Relaxed structures from a DFT study of interstitial Co in InAl7N8 (Cm)

They can include metastable forms and reference structures, such as a clean host or a free molecule. Learned potentials proposed many of the starting structures, and made any amorphous part.

A periodic cell (Al28CoIn4N32, charge -2, net moment 1 μB), relaxed in DD-RSH-CAM:
65
Lattice="-5.0701 6.3149 5.4776 5.0701 6.3149 -5.4776 -5.1002 6.3149 -5.4806" pbc="T T T"
Al -0.043 11.043 -8.125
N -0.743 9.456 -7.406
Al -2.625 9.457 -7.276
Al -2.528 12.647 -7.301
N -0.616 12.649 -7.274
Al -2.792 15.774 -7.316
N 2.023 6.468 -5.529
In -0.004 9.429 -5.455
In -5.06 12.583 -5.468
N -2.971 12.655 -5.49
N -3.312 15.787 -5.464
Al -5.115 9.472 -5.42
N -3.162 9.467 -5.44
N 2.096 9.5 -5.449
Al -2.573 7.842 -4.551
Al -2.522 11.082 -4.562
Al -2.609 14.264 -4.56
N -0.697 7.727 -4.499
Al 2.563 7.929 -4.521
N -5.734 8.011 -4.47
N -0.654 11.175 -4.532
N -5.752 10.923 -4.447
N -5.673 14.193 -4.374
N -5.701 17.326 -4.366
Al -0.034 7.827 -2.768
N -3.208 7.856 -2.755
N -3.141 11.132 -2.823
Al -0.032 11.082 -2.787
Al -0.072 4.746 -2.731
N 1.844 7.822 -2.75
Al -5.15 7.936 -2.703
Al -5.09 14.191 -2.665
N -3.178 14.298 -2.729
N -3.243 4.716 -2.635
N 1.88 4.745 -2.634
Al -5.147 10.953 -2.648
N -6.052 9.409 -2.05
N -0.527 9.459 -1.977
N -0.656 12.663 -2.021
N -0.731 6.315 -1.917
Al -2.446 9.355 -1.886
Al -2.503 12.757 -1.93
Al -2.508 3.183 -1.797
N -0.587 3.157 -1.786
Al -2.617 6.303 -1.814
Al -7.623 12.624 -1.825
N -5.718 12.62 -1.791
Co -3.494 10.997 -0.831
N -3.155 6.324 0.04
Al -5.112 6.366 0.034
N -2.284 9.387 -0.011
In -5.174 9.547 -0.049
N -8.142 12.627 -0.026
In -0.072 12.636 -0.028
Al -0.324 9.443 0.052
Al -5.157 12.49 0.077
Al -2.527 4.742 0.973
N -5.784 7.824 0.997
Al -2.448 7.857 0.972
Al -7.802 11.041 0.972
Al -2.485 10.965 1.092
N -6.004 11.175 1.138
N -3.215 4.785 2.74
Al -5.073 7.924 2.71
N -3.172 7.896 2.754

A periodic cell (Al28CoIn4N32, charge -3), relaxed in DD-RSH-CAM:
65
Lattice="-5.0701 6.3149 5.4776 5.0701 6.3149 -5.4776 -5.1002 6.3149 -5.4806" pbc="T T T"
Al -0.039 11.057 -8.129
N -0.753 9.484 -7.414
Al -2.638 9.472 -7.295
Al -2.53 12.648 -7.301
N -0.613 12.661 -7.275
Al -2.781 15.783 -7.306
In -0.009 9.41 -5.462
N -3.157 9.456 -5.455
In -5.065 12.571 -5.459
N -2.973 12.641 -5.487
N -3.321 15.782 -5.457
N 2.102 6.414 -5.444
Al -5.11 9.489 -5.397
N 2.098 9.493 -5.437
Al -2.551 7.825 -4.56
Al -2.519 11.063 -4.559
N -0.671 7.684 -4.53
Al 2.57 7.916 -4.501
N -5.726 8.033 -4.455
N -0.648 11.168 -4.547
Al -2.619 14.252 -4.546
N -5.743 10.93 -4.406
N -5.658 14.203 -4.395
N -5.682 17.328 -4.367
Al -0.03 7.816 -2.79
N -3.198 7.854 -2.758
N -3.109 11.068 -2.83
Al -0.05 11.076 -2.792
Al -0.08 4.751 -2.745
N 1.873 4.756 -2.653
N 1.851 7.834 -2.732
Al -5.14 7.962 -2.695
Al -5.117 14.217 -2.679
N -3.192 14.266 -2.697
N -3.238 4.711 -2.629
Al -5.103 11.024 -2.531
N -6.041 9.427 -2.025
N -0.521 9.447 -1.997
N -0.679 12.658 -2.024
N -0.729 6.313 -1.918
Al -2.448 9.379 -1.891
N -5.831 12.717 -1.852
Al -2.549 12.687 -1.878
Al -2.512 3.17 -1.786
N -0.596 3.163 -1.777
Al -2.612 6.307 -1.814
Al -7.677 12.655 -1.843
Co -3.477 10.959 -0.828
Al -5.105 12.41 -0.053
N -3.151 6.327 0.043
Al -5.114 6.367 0.035
N -2.243 9.394 -0.013
Al -0.313 9.449 0.042
In -5.138 9.543 -0.038
N -8.168 12.627 -0.029
In -0.102 12.649 -0.025
Al -2.515 4.74 0.991
N -5.803 7.817 0.999
Al -2.44 7.878 0.961
Al -7.799 11.042 0.965
Al -2.481 11.003 1.054
N -6.002 11.169 1.122
N -3.236 4.787 2.743
Al -5.106 7.925 2.711
N -3.211 7.924 2.729

A periodic cell (Al28CoIn4N32, charge +2, net moment 3 μB), relaxed in DD-RSH-CAM:
65
Lattice="-5.0701 6.3149 5.4776 5.0701 6.3149 -5.4776 -5.1002 6.3149 -5.4806" pbc="T T T"
Al 0.043 11.099 -8.202
N -0.723 9.475 -7.449
Al -2.594 15.789 -7.357
Al -2.494 12.643 -7.339
N -0.587 12.638 -7.326
Al -2.766 9.475 -7.122
Al -0.07 6.347 -5.482
N 1.884 6.416 -5.539
In 0.021 9.475 -5.488
N 2.122 9.474 -5.519
N -2.961 12.625 -5.503
Al -0.07 12.602 -5.482
N -3.125 15.789 -5.499
N -3.208 9.475 -5.367
Al 2.548 7.929 -4.552
Al -2.511 14.207 -4.572
N -0.672 7.799 -4.494
Al -2.541 7.882 -4.506
N -5.753 7.987 -4.482
N -5.753 10.962 -4.483
Al -2.541 11.067 -4.506
N -0.672 11.15 -4.494
N -5.76 14.316 -4.506
N -5.76 17.263 -4.506
N -3.149 4.713 -2.769
N 1.94 4.728 -2.766
Al -0.012 4.753 -2.759
Al -0.002 7.872 -2.761
N 1.911 7.874 -2.752
Al -0.002 11.077 -2.761
N -3.149 14.236 -2.769
Al -5.088 7.919 -2.746
N -3.171 7.904 -2.708
Al -5.088 11.031 -2.746
N -3.171 11.045 -2.708
Al -5.027 14.164 -2.724
N -0.689 6.312 -1.985
N -5.779 9.475 -1.99
N -0.689 12.636 -1.985
Al -2.471 3.16 -1.863
Al -2.575 6.295 -1.885
Al -2.473 9.475 -1.852
N -0.56 9.474 -1.86
Al -7.565 12.621 -1.861
Al -2.575 12.654 -1.885
N -0.536 3.16 -1.831
N -5.657 12.626 -1.848
N -3.186 6.218 -0.061
Al 0.07 9.475 -0.077
In 0.039 6.298 -0.042
In -5.074 9.474 -0.043
N -2.937 9.475 0.021
N -8.031 12.639 -0.025
Al -0.059 3.16 0.058
Al -2.65 7.707 0.805
Al -2.65 11.243 0.805
Al -2.522 4.706 0.926
Al -7.581 11.057 0.906
N -5.697 7.779 0.972
N -5.697 11.17 0.972
Co -1.716 9.475 1.821
N -3.159 4.76 2.726
Al -5.082 7.881 2.719
N -3.13 7.907 2.712
In -5.031 6.337 5.436

A periodic cell (Al28CoIn4N32, charge -1), relaxed in DD-RSH-CAM:
65
Lattice="-5.0701 6.3149 5.4776 5.0701 6.3149 -5.4776 -5.1002 6.3149 -5.4806" pbc="T T T"
Al -0.049 11.002 -8.212
N -0.731 9.474 -7.386
Al -2.621 9.473 -7.278
Al -2.49 12.595 -7.346
N -0.582 12.618 -7.32
Co -3.264 14.348 -5.983
N -3.33 16.23 -5.763
N -2.985 6.387 -5.467
N 2.118 9.49 -5.466
N -2.91 12.488 -5.499
In -5.096 12.738 -5.472
Al -0.065 6.292 -5.411
N 1.886 6.279 -5.392
In 0.017 9.445 -5.446
Al -5.129 9.483 -5.432
N -3.181 9.452 -5.435
Al -0.045 12.582 -5.445
In -5.079 18.885 -5.442
Al -2.549 7.904 -4.51
Al 2.535 7.893 -4.538
N -5.762 7.991 -4.491
N -5.736 10.987 -4.498
Al -2.549 10.987 -4.52
N -0.676 11.126 -4.456
N -0.674 7.769 -4.442
N -5.892 14.347 -4.384
N -5.825 17.229 -4.447
Al -2.404 13.896 -4.173
N 1.887 7.909 -2.77
N -3.207 4.688 -2.74
Al -0.05 4.747 -2.711
N 1.868 4.73 -2.702
Al -5.123 7.911 -2.748
N -3.22 7.903 -2.725
Al -0.036 7.874 -2.677
N -3.203 11.039 -2.707
Al -5.103 11.064 -2.745
Al -0.037 11.057 -2.711
Al -5.141 14.224 -2.7
N -3.202 14.163 -2.52
N -0.759 6.292 -1.957
N -5.788 9.498 -2.014
Al -7.672 9.622 -1.977
Al -2.635 6.305 -1.854
N -0.735 12.605 -1.907
N -0.593 3.147 -1.801
Al -2.507 3.157 -1.804
Al -2.57 9.457 -1.813
N -0.687 9.475 -1.849
Al -7.6 12.642 -1.819
N -5.684 12.619 -1.792
Al -2.62 12.562 -1.71
N -3.18 6.318 -0.018
In -5.227 9.409 -0.007
Al -0.051 9.45 0.012
N -3.085 9.459 0.006
Al -2.517 4.782 0.893
Al -7.653 11.09 0.902
Al -2.626 7.901 0.971
Al -2.59 11.002 0.973
N -5.77 11.131 1.019
N -5.629 7.698 1.119
N -3.185 4.852 2.639
N -3.178 7.89 2.814
Al -5.047 7.852 2.852
